Relaxed crystal structures

CsNaPdAs2 (Cmcm), relaxed in HSEsol:
{"group": "Cmcm", "cell": {"a": 6.882, "b": 12.762, "c": 6.054}, "sites": [["Cs", "4c", 0, 0.399, 0.25], ["Na", "4c", 0, 0.7981, 0.25], ["Pd", "4a", 0, 0, 0], ["As", "8g", 0.1733, 0.122, 0.25]]}

CsKPdAs2 (Cmcm), relaxed in HSEsol:
{"group": "Cmcm", "cell": {"a": 7.009, "b": 13.564, "c": 6.211}, "sites": [["Cs", "4c", 0, 0.4005, 0.25], ["K", "4c", 0, 0.7938, 0.25], ["Pd", "4a", 0, 0, 0], ["As", "8g", 0.17, 0.1121, 0.25]]}

KPdAs3 (Cmcm), relaxed in HSEsol:
{"group": "Cmcm", "cell": {"a": 8.78, "b": 11.324, "c": 6.558}, "sites": [["As", "4c", 0, 0.1835, 0.25], ["K", "4c", 0, 0.7344, 0.25], ["Pd", "4a", 0, 0, 0], ["As", "8g", 0.2046, 0.0447, 0.25]]}

RbKPdAs2 (Cmcm), relaxed in HSEsol:
{"group": "Cmcm", "cell": {"a": 6.733, "b": 13.782, "c": 6.111}, "sites": [["Rb", "4c", 0, 0.4071, 0.25], ["K", "4c", 0, 0.7942, 0.25], ["Pd", "4a", 0, 0, 0], ["As", "8g", 0.1772, 0.1122, 0.25]]}
